Relaxed structures: Fm-3m CaF2(111) on P63/mmc InSe(0001)

1 cell of CaF2(111) on 1 of InSe(0001), with [01-1] along [11-20]; the film is strained by +4.9% and +4.9% in the plane and −4.4% along its normal. The learned potential PET-MAD placed the film on the substrate, for up to three pairs of terminations. DFT then relaxed up to 6 Å on each side of the interface, with the rest of the substrate held and the rest of the film rigid, and the same atoms of each slab alone.

The interface (6 Ca, 12 F, 6 In and 6 Se atoms), relaxed in r2SCAN+rVV10:
30
Lattice="4.0256 0 0 -2.0128 3.4863 0 0 0 56" pbc="T T F"
Se 0.006 2.33 7.423
In 2.019 1.17 8.693
In 2.013 1.162 11.491
Se 0 2.324 12.758
Se 2.013 1.162 15.887
In 0 2.324 17.155
In 0 2.324 19.946
Se 2.013 1.162 21.213
Se 0 2.324 24.343
In 2.013 1.162 25.606
In 2.007 1.158 28.393
Se -0.006 2.32 29.63
F 1.989 1.148 32.168
Ca -0.024 2.309 32.884
F 1.988 3.471 33.588
F -0.026 2.308 35.153
Ca 1.986 3.47 35.864
F 1.986 1.146 36.565
F 1.986 3.47 38.154
Ca 1.985 1.145 38.856
F -0.027 2.308 39.559
F 1.986 1.146 41.15
Ca -0.027 2.307 41.852
F 1.986 3.47 42.554
F -0.025 2.308 44.147
Ca 1.984 3.465 44.852
F 1.987 1.148 45.564
F 1.989 3.475 47.123
Ca 1.99 1.146 47.841
F -0.026 2.316 48.561

The strained slab of Fm-3m CaF2(111) alone (6 Ca and 12 F atoms), relaxed in r2SCAN+rVV10:
18
Lattice="4.0256 0 0 -2.0128 3.4863 0 0 0 30.24" pbc="T T F"
F 1.984 1.144 6.914
Ca -0.034 2.303 7.632
F 1.982 3.465 8.351
F -0.032 2.304 9.909
Ca 1.978 3.464 10.62
F 1.979 1.14 11.326
F 1.978 3.466 12.92
Ca 1.978 1.141 13.622
F -0.035 2.304 14.324
F 1.978 1.142 15.915
Ca -0.035 2.303 16.617
F 1.978 3.466 17.32
F -0.033 2.304 18.913
Ca 1.976 3.461 19.618
F 1.98 1.144 20.33
F 1.982 3.471 21.889
Ca 1.982 1.142 22.607
F -0.033 2.312 23.326
